Relaxed structures from a DFT study of these cases:
- Si in place of one Ta atom 0.8 Å below the Si-terminated TaSi2(10-12) surface
- Si in place of one Ta atom 1.2 Å below the Si-terminated TaSi2(10-12) surface
- Si in place of one Ta atom 3.3 Å below the Si-terminated TaSi2(10-12) surface
- Si in place of one Ta atom 4.2 Å below the Si-terminated TaSi2(10-12) surface

They can include metastable forms, forms that only their symmetry keeps from distorting, and reference structures, such as a clean host or a free molecule. Many lattices were held, and may come from another functional. Learned potentials proposed many of the starting structures, and made any amorphous part.

A slab (53 Si and 23 Ta atoms), relaxed in rev-vdW-DF2 with the first 24 atoms held:
76
Lattice="9.6002 0 0 0 10.607 0 0 0 23.9" pbc="T T F"
Si 1.147 6.573 5.538
Si 5.947 6.573 5.538
Si 3.547 10.157 5.5
Si 8.347 10.157 5.5
Si 2.4 2.47 5.988
Si 7.2 2.47 5.988
Si 3.654 5.536 6.361
Si 8.454 5.536 6.361
Ta 1.2 9.047 6.38
Ta 6 9.047 6.38
Ta 0 1.433 6.81
Ta 4.8 1.433 6.81
Ta 1.2 4.425 7.24
Ta 6 4.425 7.24
Si 3.654 7.937 7.259
Si 8.454 7.937 7.259
Si 2.4 0.395 7.632
Si 7.2 0.395 7.632
Si 3.547 3.315 8.12
Si 8.347 3.315 8.12
Si 1.147 6.899 8.082
Si 5.947 6.899 8.082
Si 0 9.819 8.569
Si 4.8 9.819 8.569
Si 1.257 2.265 8.924
Si 6.053 2.26 8.925
Ta 3.591 5.795 8.981
Ta 8.39 5.791 8.989
Ta 2.395 8.765 9.416
Ta 7.19 8.777 9.411
Ta 3.595 1.158 9.837
Ta 8.394 1.154 9.819
Si 1.254 4.68 9.815
Si 6.042 4.667 9.83
Si 0.005 7.77 10.249
Si 4.795 7.76 10.232
Si 8.35 3.644 10.65
Si 1.146 0.045 10.705
Si 5.927 0.051 10.713
Si 3.552 3.66 10.664
Si 7.154 6.57 11.138
Si 2.373 6.608 11.157
Ta 1.205 2.547 11.539
Ta 6.018 2.536 11.547
Si 8.437 9.642 11.548
Si 3.639 9.627 11.57
Ta 9.592 5.549 11.931
Ta 4.803 5.562 11.985
Si 3.644 1.422 12.444
Si 8.48 1.443 12.415
Ta 1.148 8.545 12.535
Ta 5.996 8.493 12.464
Si 2.38 4.506 12.752
Si 7.234 4.496 12.831
Si 1.123 0.479 13.227
Si 8.326 7.432 13.224
Si 5.933 0.377 13.305
Si 3.465 7.408 13.334
Si 4.729 3.338 13.617
Si 9.537 3.458 13.709
Ta 3.593 9.878 14.146
Ta 8.353 9.928 14.092
Si 1.279 6.331 14.157
Si 5.893 6.394 14.318
Ta 7.17 2.273 14.467
Ta 2.353 2.371 14.485
Ta 3.557 5.231 14.923
Si 6.034 8.927 15.132
Si 7.517 4.731 15.344
Si 9.459 7.812 15.347
Si 1.225 9.744 15.298
Si 4.806 1.17 15.385
Si 0.006 1.335 15.367
Si 1.098 4.35 15.682
Si 4.007 7.684 15.727
Si 5.272 3.5 15.942

A slab (53 Si and 23 Ta atoms), relaxed in rev-vdW-DF2 with the first 24 atoms held:
76
Lattice="9.6002 0 0 0 10.607 0 0 0 23.9" pbc="T T F"
Si 1.147 6.573 5.538
Si 5.947 6.573 5.538
Si 3.547 10.157 5.5
Si 8.347 10.157 5.5
Si 2.4 2.47 5.988
Si 7.2 2.47 5.988
Si 3.654 5.536 6.361
Si 8.454 5.536 6.361
Ta 1.2 9.047 6.38
Ta 6 9.047 6.38
Ta 0 1.433 6.81
Ta 4.8 1.433 6.81
Ta 1.2 4.425 7.24
Ta 6 4.425 7.24
Si 3.654 7.937 7.259
Si 8.454 7.937 7.259
Si 2.4 0.395 7.632
Si 7.2 0.395 7.632
Si 3.547 3.315 8.12
Si 8.347 3.315 8.12
Si 1.147 6.899 8.082
Si 5.947 6.899 8.082
Si 0 9.819 8.569
Si 4.8 9.819 8.569
Si 1.259 2.269 8.925
Si 6.06 2.263 8.917
Ta 3.582 5.794 8.985
Ta 8.397 5.789 8.996
Ta 2.394 8.76 9.419
Ta 7.194 8.768 9.41
Ta 3.6 1.163 9.825
Ta 8.405 1.161 9.815
Si 1.234 4.68 9.841
Si 6.046 4.664 9.82
Si 4.794 7.757 10.223
Si 0.011 7.758 10.26
Si 1.16 0.051 10.695
Si 5.939 0.056 10.689
Si 3.553 3.652 10.656
Si 8.343 3.653 10.686
Si 7.161 6.566 11.141
Si 2.371 6.599 11.162
Ta 5.989 2.533 11.52
Si 8.453 9.647 11.537
Ta 1.211 2.553 11.552
Si 3.644 9.653 11.553
Ta 4.79 5.552 11.943
Ta 9.583 5.546 12.057
Si 3.672 1.443 12.425
Si 8.466 1.425 12.397
Ta 6.008 8.523 12.424
Ta 1.151 8.533 12.551
Si 2.447 4.478 12.781
Si 7.156 4.436 12.863
Si 1.123 0.46 13.213
Si 8.302 7.471 13.209
Si 5.946 0.386 13.251
Si 3.545 7.458 13.298
Si 9.575 3.306 13.741
Si 4.803 3.242 13.812
Si 1.474 6.405 14.149
Ta 3.597 9.926 14.133
Ta 8.382 9.908 14.099
Si 5.886 6.51 14.16
Ta 7.2 2.249 14.442
Ta 2.375 2.312 14.487
Ta 3.684 5.271 14.912
Si 8.833 5.411 14.987
Si 6.012 9.19 15.145
Si 1.264 9.788 15.336
Si 4.945 1.192 15.375
Si 0.004 1.328 15.404
Si 6.415 4.513 15.44
Si 9.533 7.83 15.374
Si 1.381 4.35 15.743
Si 4.175 7.72 15.689

A slab (53 Si and 23 Ta atoms), relaxed in rev-vdW-DF2 with the first 24 atoms held:
76
Lattice="9.6002 0 0 0 10.607 0 0 0 23.9" pbc="T T F"
Si 1.147 6.573 5.538
Si 5.947 6.573 5.538
Si 3.547 10.157 5.5
Si 8.347 10.157 5.5
Si 2.4 2.47 5.988
Si 7.2 2.47 5.988
Si 3.654 5.536 6.361
Si 8.454 5.536 6.361
Ta 1.2 9.047 6.38
Ta 6 9.047 6.38
Ta 0 1.433 6.81
Ta 4.8 1.433 6.81
Ta 1.2 4.425 7.24
Ta 6 4.425 7.24
Si 3.654 7.937 7.259
Si 8.454 7.937 7.259
Si 2.4 0.395 7.632
Si 7.2 0.395 7.632
Si 3.547 3.315 8.12
Si 8.347 3.315 8.12
Si 1.147 6.899 8.082
Si 5.947 6.899 8.082
Si 0 9.819 8.569
Si 4.8 9.819 8.569
Si 1.255 2.265 8.927
Si 6.056 2.261 8.921
Ta 3.592 5.794 8.981
Ta 8.393 5.791 8.99
Ta 2.393 8.765 9.413
Ta 7.189 8.779 9.41
Ta 3.595 1.159 9.835
Ta 8.395 1.155 9.82
Si 1.252 4.679 9.816
Si 6.046 4.666 9.83
Si 4.794 7.761 10.228
Si 0.003 7.769 10.251
Si 1.144 0.043 10.709
Si 5.928 0.055 10.707
Si 8.348 3.647 10.656
Si 3.547 3.658 10.659
Si 7.152 6.572 11.135
Si 2.369 6.607 11.155
Ta 1.201 2.547 11.548
Ta 6.029 2.537 11.542
Si 3.636 9.626 11.562
Si 8.438 9.643 11.551
Ta 9.592 5.548 11.932
Ta 4.796 5.565 11.971
Si 3.648 1.421 12.436
Si 8.484 1.45 12.424
Ta 1.135 8.534 12.54
Ta 5.997 8.506 12.455
Si 2.379 4.5 12.753
Si 7.251 4.496 12.868
Si 1.136 0.471 13.231
Si 8.306 7.408 13.245
Si 5.942 0.385 13.287
Si 3.448 7.405 13.325
Si 4.734 3.357 13.574
Si 9.537 3.481 13.749
Ta 3.583 9.871 14.13
Ta 8.354 9.923 14.093
Si 1.268 6.298 14.186
Si 5.864 6.452 14.266
Ta 7.176 2.276 14.477
Ta 2.388 2.363 14.481
Ta 3.567 5.227 14.913
Si 6.017 8.937 15.137
Si 1.222 9.725 15.297
Si 4.854 1.048 15.415
Si 0.031 1.337 15.363
Si 7.142 4.734 15.435
Si 9.449 7.795 15.354
Si 1.134 4.317 15.723
Si 4.002 7.679 15.721
Si 5.077 3.335 15.942

A slab (53 Si and 23 Ta atoms), relaxed in rev-vdW-DF2 with the first 24 atoms held:
76
Lattice="9.6002 0 0 0 10.607 0 0 0 23.9" pbc="T T F"
Si 1.147 6.573 5.538
Si 5.947 6.573 5.538
Si 3.547 10.157 5.5
Si 8.347 10.157 5.5
Si 2.4 2.47 5.988
Si 7.2 2.47 5.988
Si 3.654 5.536 6.361
Si 8.454 5.536 6.361
Ta 1.2 9.047 6.38
Ta 6 9.047 6.38
Ta 0 1.433 6.81
Ta 4.8 1.433 6.81
Ta 1.2 4.425 7.24
Ta 6 4.425 7.24
Si 3.654 7.937 7.259
Si 8.454 7.937 7.259
Si 2.4 0.395 7.632
Si 7.2 0.395 7.632
Si 3.547 3.315 8.12
Si 8.347 3.315 8.12
Si 1.147 6.899 8.082
Si 5.947 6.899 8.082
Si 0 9.819 8.569
Si 4.8 9.819 8.569
Si 1.256 2.269 8.929
Si 6.053 2.265 8.921
Ta 3.591 5.789 8.978
Ta 8.39 5.789 8.974
Ta 2.388 8.773 9.412
Ta 7.195 8.763 9.407
Ta 3.604 1.167 9.826
Ta 8.395 1.158 9.842
Si 1.243 4.684 9.821
Si 6.045 4.678 9.823
Si 9.586 7.75 10.225
Si 4.796 7.753 10.222
Si 5.942 0.043 10.692
Si 1.12 0.057 10.689
Si 8.333 3.641 10.709
Si 3.54 3.654 10.685
Si 2.373 6.578 11.145
Si 7.186 6.559 11.165
Ta 5.981 2.525 11.515
Si 3.661 9.641 11.546
Ta 1.174 2.551 11.561
Si 8.448 9.652 11.566
Ta 4.799 5.569 11.94
Ta 0.011 5.552 11.961
Si 3.641 1.441 12.418
Ta 1.197 8.531 12.414
Ta 5.98 8.536 12.414
Si 8.301 1.488 12.522
Si 2.397 4.516 12.781
Si 7.166 4.505 12.816
Si 1.107 0.416 13.2
Si 6.028 0.448 13.317
Si 3.539 7.401 13.274
Si 8.33 7.397 13.307
Si 4.905 3.259 13.8
Si 9.585 3.299 13.774
Ta 3.506 9.867 14.115
Si 6.01 6.419 14.21
Ta 8.381 9.875 14.19
Si 1.206 6.351 14.274
Ta 2.431 2.333 14.484
Ta 3.653 5.227 14.902
Ta 8.41 5.261 14.939
Si 5.9 8.887 15.023
Si 1.232 8.815 15.077
Si 4.676 1.265 15.352
Si 0.864 0.595 15.556
Si 6.843 0.613 15.747
Si 1.176 4.332 15.731
Si 3.792 7.681 15.71
Si 8.762 7.65 15.732
Si 6.031 4.571 15.768

A slab (53 Si and 23 Ta atoms), relaxed in rev-vdW-DF2 with the first 24 atoms held:
76
Lattice="9.6002 0 0 0 10.607 0 0 0 23.9" pbc="T T F"
Si 1.147 6.573 5.538
Si 5.947 6.573 5.538
Si 3.547 10.157 5.5
Si 8.347 10.157 5.5
Si 2.4 2.47 5.988
Si 7.2 2.47 5.988
Si 3.654 5.536 6.361
Si 8.454 5.536 6.361
Ta 1.2 9.047 6.38
Ta 6 9.047 6.38
Ta 0 1.433 6.81
Ta 4.8 1.433 6.81
Ta 1.2 4.425 7.24
Ta 6 4.425 7.24
Si 3.654 7.937 7.259
Si 8.454 7.937 7.259
Si 2.4 0.395 7.632
Si 7.2 0.395 7.632
Si 3.547 3.315 8.12
Si 8.347 3.315 8.12
Si 1.147 6.899 8.082
Si 5.947 6.899 8.082
Si 0 9.819 8.569
Si 4.8 9.819 8.569
Si 1.253 2.266 8.931
Si 6.056 2.26 8.941
Ta 3.592 5.783 8.982
Ta 8.392 5.789 8.971
Ta 2.388 8.775 9.408
Ta 7.189 8.774 9.405
Ta 3.596 1.163 9.835
Ta 8.397 1.158 9.832
Si 1.248 4.678 9.822
Si 6.044 4.675 9.82
Si 4.786 7.759 10.212
Si 9.594 7.75 10.216
Si 1.123 0.057 10.691
Si 5.935 0.06 10.718
Si 3.546 3.643 10.693
Si 8.356 3.645 10.69
Si 2.376 6.582 11.142
Si 7.189 6.609 11.127
Ta 1.163 2.541 11.559
Ta 6.02 2.559 11.585
Si 3.659 9.634 11.555
Si 8.454 9.62 11.557
Ta 0.009 5.559 11.967
Ta 4.801 5.56 11.957
Si 3.666 1.448 12.426
Ta 1.191 8.527 12.416
Ta 5.97 8.515 12.399
Si 8.374 1.403 12.472
Si 7.192 4.668 12.703
Si 2.397 4.511 12.779
Si 1.144 0.391 13.239
Si 5.999 0.349 13.338
Si 3.524 7.41 13.278
Si 8.333 7.423 13.301
Si 0.091 3.319 13.799
Si 4.798 3.274 13.803
Ta 3.531 9.887 14.133
Si 5.987 6.435 14.215
Ta 8.375 9.897 14.152
Si 1.202 6.379 14.267
Si 7.2 2.701 14.36
Ta 2.439 2.297 14.493
Ta 3.625 5.246 14.913
Ta 8.394 5.244 14.914
Si 1.212 8.895 15.088
Si 5.996 8.939 15.057
Si 4.8 1.173 15.419
Si 0.639 0.712 15.557
Si 8.805 7.646 15.72
Si 3.945 7.693 15.689
Si 1.191 4.374 15.774
Si 5.999 4.615 15.848

A slab (53 Si and 23 Ta atoms), relaxed in rev-vdW-DF2 with the first 24 atoms held:
76
Lattice="9.6002 0 0 0 10.607 0 0 0 23.9" pbc="T T F"
Si 1.147 6.573 5.538
Si 5.947 6.573 5.538
Si 3.547 10.157 5.5
Si 8.347 10.157 5.5
Si 2.4 2.47 5.988
Si 7.2 2.47 5.988
Si 3.654 5.536 6.361
Si 8.454 5.536 6.361
Ta 1.2 9.047 6.38
Ta 6 9.047 6.38
Ta 0 1.433 6.81
Ta 4.8 1.433 6.81
Ta 1.2 4.425 7.24
Ta 6 4.425 7.24
Si 3.654 7.937 7.259
Si 8.454 7.937 7.259
Si 2.4 0.395 7.632
Si 7.2 0.395 7.632
Si 3.547 3.315 8.12
Si 8.347 3.315 8.12
Si 1.147 6.899 8.082
Si 5.947 6.899 8.082
Si 0 9.819 8.569
Si 4.8 9.819 8.569
Si 1.25 2.265 8.935
Si 6.048 2.256 8.944
Ta 3.575 5.78 8.97
Ta 8.381 5.786 8.986
Ta 2.389 8.769 9.41
Ta 7.201 8.769 9.371
Ta 3.61 1.15 9.85
Ta 8.396 1.169 9.826
Si 1.225 4.667 9.83
Si 6.043 4.671 9.846
Si 4.821 7.743 10.187
Si 9.57 7.765 10.207
Si 5.973 0.021 10.741
Si 1.087 0.051 10.728
Si 3.543 3.668 10.701
Si 8.327 3.658 10.691
Si 2.342 6.563 11.134
Si 7.126 6.701 11.132
Si 3.531 9.703 11.544
Ta 1.2 2.543 11.551
Ta 5.997 2.523 11.57
Si 8.415 9.644 11.565
Ta 4.76 5.616 11.985
Ta 9.557 5.572 11.968
Si 3.649 1.447 12.449
Si 8.464 1.442 12.43
Ta 1.151 8.516 12.411
Si 5.26 8.236 12.551
Si 2.342 4.515 12.803
Si 7.139 4.529 12.777
Si 1.164 0.361 13.333
Si 8.329 7.45 13.279
Si 6.021 0.293 13.366
Si 3.224 7.283 13.399
Si 4.778 3.28 13.815
Si 9.572 3.284 13.795
Ta 3.547 9.808 14.126
Ta 8.399 9.9 14.155
Si 5.936 6.302 14.395
Si 1.086 6.423 14.358
Ta 2.374 2.301 14.495
Ta 7.174 2.313 14.484
Si 6.071 8.773 14.76
Ta 8.351 5.261 14.898
Ta 3.558 5.22 14.968
Si 1.191 8.914 15.099
Si 0.047 1.26 15.34
Si 4.828 1.272 15.296
Si 1.125 4.328 15.715
Si 3.896 7.687 15.709
Si 8.751 7.698 15.716
Si 5.933 4.267 15.768

A slab (53 Si and 23 Ta atoms), relaxed in rev-vdW-DF2 with the first 24 atoms held:
76
Lattice="9.6002 0 0 0 10.607 0 0 0 23.9" pbc="T T F"
Si 1.147 6.573 5.538
Si 5.947 6.573 5.538
Si 3.547 10.157 5.5
Si 8.347 10.157 5.5
Si 2.4 2.47 5.988
Si 7.2 2.47 5.988
Si 3.654 5.536 6.361
Si 8.454 5.536 6.361
Ta 1.2 9.047 6.38
Ta 6 9.047 6.38
Ta 0 1.433 6.81
Ta 4.8 1.433 6.81
Ta 1.2 4.425 7.24
Ta 6 4.425 7.24
Si 3.654 7.937 7.259
Si 8.454 7.937 7.259
Si 2.4 0.395 7.632
Si 7.2 0.395 7.632
Si 3.547 3.315 8.12
Si 8.347 3.315 8.12
Si 1.147 6.899 8.082
Si 5.947 6.899 8.082
Si 0 9.819 8.569
Si 4.8 9.819 8.569
Si 1.25 2.277 8.927
Si 6.05 2.264 8.935
Ta 3.575 5.779 8.964
Ta 8.37 5.791 8.989
Ta 2.407 8.757 9.428
Ta 7.203 8.771 9.438
Ta 3.604 1.155 9.844
Ta 8.408 1.174 9.811
Si 6.007 4.644 9.816
Si 1.228 4.675 9.816
Si 9.599 7.742 10.203
Si 4.807 7.685 10.31
Si 1.219 0.097 10.701
Si 5.931 0.11 10.665
Si 3.51 3.647 10.686
Si 8.311 3.652 10.684
Si 2.364 6.553 11.153
Si 7.105 6.56 11.16
Ta 1.162 2.566 11.545
Si 8.649 9.755 11.463
Ta 5.965 2.537 11.58
Si 3.652 9.649 11.596
Ta 4.754 5.514 11.953
Ta 9.564 5.545 11.95
Si 6.553 8.773 12.154
Si 3.607 1.452 12.442
Si 8.429 1.489 12.421
Ta 1.185 8.534 12.392
Si 2.342 4.53 12.797
Si 7.143 4.515 12.794
Si 1.12 0.372 13.343
Si 3.524 7.431 13.251
Si 8.445 7.397 13.276
Si 5.848 0.381 13.439
Si 4.744 3.287 13.817
Si 9.552 3.297 13.804
Ta 8.296 9.877 14.033
Ta 3.471 9.907 14.185
Si 5.906 6.33 14.308
Si 1.165 6.446 14.294
Ta 2.336 2.321 14.503
Ta 7.145 2.312 14.5
Si 5.846 8.744 14.578
Ta 3.541 5.262 14.935
Ta 8.345 5.286 14.9
Si 1.114 8.839 15.057
Si 9.564 1.275 15.317
Si 4.733 1.361 15.404
Si 5.9 4.324 15.746
Si 1.108 4.379 15.712
Si 3.621 7.723 15.675
Si 8.511 7.765 15.672

A slab (53 Si and 23 Ta atoms), relaxed in rev-vdW-DF2 with the first 24 atoms held:
76
Lattice="9.6002 0 0 0 10.607 0 0 0 23.9" pbc="T T F"
Si 1.147 6.573 5.538
Si 5.947 6.573 5.538
Si 3.547 10.157 5.5
Si 8.347 10.157 5.5
Si 2.4 2.47 5.988
Si 7.2 2.47 5.988
Si 3.654 5.536 6.361
Si 8.454 5.536 6.361
Ta 1.2 9.047 6.38
Ta 6 9.047 6.38
Ta 0 1.433 6.81
Ta 4.8 1.433 6.81
Ta 1.2 4.425 7.24
Ta 6 4.425 7.24
Si 3.654 7.937 7.259
Si 8.454 7.937 7.259
Si 2.4 0.395 7.632
Si 7.2 0.395 7.632
Si 3.547 3.315 8.12
Si 8.347 3.315 8.12
Si 1.147 6.899 8.082
Si 5.947 6.899 8.082
Si 0 9.819 8.569
Si 4.8 9.819 8.569
Si 1.248 2.263 8.93
Si 6.039 2.245 8.95
Ta 3.596 5.792 8.963
Ta 8.375 5.788 8.988
Ta 2.403 8.763 9.424
Ta 7.2 8.779 9.369
Ta 3.599 1.156 9.827
Ta 8.408 1.17 9.817
Si 1.247 4.676 9.819
Si 6.053 4.661 9.834
Si 9.566 7.755 10.207
Si 4.874 7.73 10.367
Si 1.138 0.056 10.727
Si 3.538 3.648 10.687
Si 8.333 3.658 10.677
Si 5.94 10.603 10.75
Si 2.41 6.58 11.153
Si 7.064 6.728 11.157
Ta 1.195 2.552 11.536
Si 3.699 9.641 11.544
Si 8.434 9.644 11.547
Ta 6.011 2.504 11.582
Ta 9.575 5.57 11.944
Ta 4.772 5.513 11.967
Si 3.638 1.439 12.417
Si 8.451 1.43 12.419
Ta 1.184 8.515 12.364
Si 2.354 4.525 12.783
Si 7.163 4.52 12.768
Si 8.322 7.451 13.192
Si 1.149 0.369 13.315
Si 3.55 7.44 13.305
Si 5.959 0.275 13.355
Si 4.783 3.312 13.799
Si 9.582 3.268 13.795
Ta 3.508 9.913 14.109
Ta 8.404 9.884 14.124
Si 1.157 6.427 14.237
Si 5.961 6.371 14.279
Ta 2.388 2.323 14.472
Ta 7.174 2.32 14.475
Si 6.025 8.739 14.598
Ta 3.558 5.277 14.921
Ta 8.38 5.259 14.867
Si 1.141 8.801 15.008
Si 0.051 1.274 15.34
Si 4.783 1.22 15.393
Si 8.511 7.7 15.601
Si 1.159 4.383 15.683
Si 5.943 4.362 15.719
Si 3.384 7.833 15.803
Si 4.924 9.595 16.518

A slab (53 Si and 23 Ta atoms), relaxed in rev-vdW-DF2 with the first 24 atoms held:
76
Lattice="9.6002 0 0 0 10.607 0 0 0 23.9" pbc="T T F"
Si 1.147 6.573 5.538
Si 5.947 6.573 5.538
Si 3.547 10.157 5.5
Si 8.347 10.157 5.5
Si 2.4 2.47 5.988
Si 7.2 2.47 5.988
Si 3.654 5.536 6.361
Si 8.454 5.536 6.361
Ta 1.2 9.047 6.38
Ta 6 9.047 6.38
Ta 0 1.433 6.81
Ta 4.8 1.433 6.81
Ta 1.2 4.425 7.24
Ta 6 4.425 7.24
Si 3.654 7.937 7.259
Si 8.454 7.937 7.259
Si 2.4 0.395 7.632
Si 7.2 0.395 7.632
Si 3.547 3.315 8.12
Si 8.347 3.315 8.12
Si 1.147 6.899 8.082
Si 5.947 6.899 8.082
Si 0 9.819 8.569
Si 4.8 9.819 8.569
Si 1.256 2.272 8.926
Si 5.978 2.221 9.019
Ta 3.603 5.798 8.969
Ta 8.386 5.768 8.992
Ta 2.401 8.767 9.41
Ta 7.205 8.782 9.409
Ta 3.583 1.155 9.79
Si 1.292 4.664 9.836
Si 6.032 4.659 9.848
Ta 8.398 1.152 9.872
Si 0.004 7.752 10.213
Si 4.813 7.768 10.206
Si 1.167 0.053 10.719
Si 5.937 0.108 10.679
Si 3.612 3.669 10.674
Si 8.411 3.664 10.681
Si 2.407 6.58 11.146
Si 7.203 6.602 11.138
Si 3.677 9.656 11.545
Ta 1.281 2.548 11.553
Si 8.482 9.621 11.565
Si 6.613 2.209 11.882
Ta 0.03 5.572 11.978
Ta 4.837 5.628 11.982
Si 3.759 1.484 12.356
Ta 1.218 8.51 12.399
Ta 6.015 8.552 12.39
Si 8.768 1.328 12.528
Si 7.173 4.54 12.786
Si 2.44 4.553 12.778
Si 3.568 7.448 13.279
Si 8.365 7.418 13.28
Si 1.33 0.332 13.382
Si 6.116 0.233 13.607
Si 4.917 3.431 13.673
Si 0.102 3.338 13.786
Ta 3.687 9.913 14.102
Ta 8.501 9.861 14.168
Si 1.249 6.441 14.302
Si 6.048 6.455 14.312
Ta 7.302 2.345 14.438
Ta 2.516 2.362 14.439
Ta 3.664 5.292 14.93
Ta 8.462 5.264 14.922
Si 6.105 8.819 15.096
Si 1.318 8.87 15.054
Si 0.148 1.331 15.321
Si 4.914 1.477 15.277
Si 1.262 4.359 15.71
Si 6.036 4.372 15.712
Si 3.899 7.728 15.692
Si 8.772 7.673 15.691

A slab (53 Si and 23 Ta atoms), relaxed in rev-vdW-DF2 with the first 24 atoms held:
76
Lattice="9.6002 0 0 0 10.607 0 0 0 23.9" pbc="T T F"
Si 1.147 6.573 5.538
Si 5.947 6.573 5.538
Si 3.547 10.157 5.5
Si 8.347 10.157 5.5
Si 2.4 2.47 5.988
Si 7.2 2.47 5.988
Si 3.654 5.536 6.361
Si 8.454 5.536 6.361
Ta 1.2 9.047 6.38
Ta 6 9.047 6.38
Ta 0 1.433 6.81
Ta 4.8 1.433 6.81
Ta 1.2 4.425 7.24
Ta 6 4.425 7.24
Si 3.654 7.937 7.259
Si 8.454 7.937 7.259
Si 2.4 0.395 7.632
Si 7.2 0.395 7.632
Si 3.547 3.315 8.12
Si 8.347 3.315 8.12
Si 1.147 6.899 8.082
Si 5.947 6.899 8.082
Si 0 9.819 8.569
Si 4.8 9.819 8.569
Si 1.25 2.27 8.928
Si 6.066 2.222 8.968
Ta 3.571 5.805 8.98
Ta 8.367 5.767 8.999
Ta 2.392 8.766 9.413
Ta 7.196 8.764 9.412
Ta 8.425 1.134 9.815
Ta 3.612 1.197 9.823
Si 1.168 4.692 9.816
Si 6.024 4.761 9.799
Si 4.81 7.761 10.213
Si 9.587 7.754 10.221
Si 3.355 3.749 10.628
Si 1.146 0.066 10.725
Si 6.025 0.143 10.699
Si 8.339 3.613 10.732
Si 2.366 6.578 11.157
Si 7.183 6.576 11.183
Si 5.469 2.79 11.375
Si 3.678 9.651 11.522
Ta 1.199 2.559 11.565
Si 8.472 9.658 11.558
Ta 4.799 5.542 11.971
Ta 9.593 5.558 12
Si 3.589 1.399 12.412
Ta 1.202 8.528 12.402
Ta 6.004 8.569 12.388
Si 8.444 1.47 12.454
Si 2.37 4.542 12.821
Si 7.176 4.418 12.855
Si 1.182 0.383 13.339
Si 3.553 7.43 13.254
Si 8.337 7.428 13.288
Si 6.083 0.349 13.442
Si 0.036 3.307 13.827
Si 4.909 3.358 13.833
Ta 3.615 9.908 14.08
Ta 8.439 9.876 14.156
Si 1.217 6.458 14.315
Si 6.029 6.453 14.274
Ta 2.465 2.352 14.473
Ta 7.266 2.337 14.599
Ta 3.643 5.291 14.925
Ta 8.439 5.286 14.953
Si 1.265 8.904 15.04
Si 6.055 8.9 15.047
Si 4.865 1.356 15.295
Si 0.107 1.309 15.35
Si 1.228 4.375 15.719
Si 3.925 7.735 15.656
Si 8.721 7.711 15.691
Si 6.023 4.436 15.771
